Relaxed point defects in WAs2O7 (P21/c)

Each is one defect in a periodic cell, named by the atoms that it adds and removes. Nearby atoms may have rearranged, and its site needn't be the most stable one. Unless it was free, the lattice is the bulk crystal's, which may come from another functional.

One O vacancy (As16O55W8), relaxed in r2SCAN:
79
Lattice="8.0547 0 7.986 0.1175 -8.6235 -8.1038 8.0547 17.247 7.986" pbc="T T T"
As 3.482 -5.398 -4.691
O 1.74 -5.203 -4.501
O 3.659 -3.403 -4.297
W 0.098 -4.366 -4.096
O 4.972 -1.407 -3.074
O 3.492 0.706 -2.443
O 4.825 -3.852 -1.823
As 1.739 -2.517 -1.793
O 3.403 2.671 -0.845
As 3.303 0.927 -0.732
O 3.463 -0.944 -0.464
O 1.645 0.858 -0.32
W 8.148 -0.046 -0.122
W 8.135 8.558 -0.102
W 4.022 4.271 0.015
O 6.469 -0.988 0.17
O 5.728 -5.181 0.281
O 5.746 3.513 0.298
O 4.668 0.86 0.367
O 7.5 -7.08 0.621
As 4.826 -1.014 0.634
O 7.459 1.527 0.623
O 4.728 -2.785 0.666
O 8.774 -0.594 1.593
As 6.345 2.488 1.612
O 8.713 8.015 1.615
O 3.435 3.647 1.669
O 7.482 -4.895 2.194
As 9.902 -1.823 2.218
O 7.581 3.632 2.206
As 9.825 6.746 2.214
O 4.67 -0.882 2.335
O 3.271 1.297 2.962
O 8.734 -2.708 3.191
As 11.453 3.423 3.172
O 8.652 5.832 3.185
O 11.633 5.222 3.465
O 10.559 -0.821 3.57
O 10.456 7.643 3.596
O 9.824 3.389 3.701
W 12.111 8.554 3.818
W 8.096 4.208 3.933
O 6.277 4.987 4.12
O 5.587 0.823 4.313
O 5.687 9.484 4.302
O 7.473 2.598 4.669
O 7.535 11.275 4.656
As 4.85 5.569 4.794
O 12.864 6.992 4.767
O 11.452 9.27 5.494
O 8.713 13.452 5.616
As 6.298 1.715 5.669
O 8.564 4.841 5.653
As 6.366 10.424 5.667
O 7.402 0.469 6.271
O 12.713 4.928 6.29
As 9.793 6.016 6.254
O 7.458 9.143 6.263
O 11.467 11.283 7.054
O 8.679 6.993 7.23
As 11.337 9.525 7.189
O 8.661 15.578 7.271
O 11.486 7.662 7.526
O 10.503 13.701 7.461
O 10.377 5.029 7.607
O 9.708 9.529 7.695
W 12.124 12.866 7.891
O 14.5 7.635 8.191
O 12.708 9.486 8.285
As 12.85 7.628 8.627
O 12.704 5.89 8.817
As 14.423 11.096 9.609
O 11.431 12.254 9.566
O 12.709 7.958 10.333
O 11.398 10.247 11.095
W 12.049 8.744 11.944
O 14.492 13.784 12.254
O 12.669 11.993 12.373
As 12.863 13.897 12.728
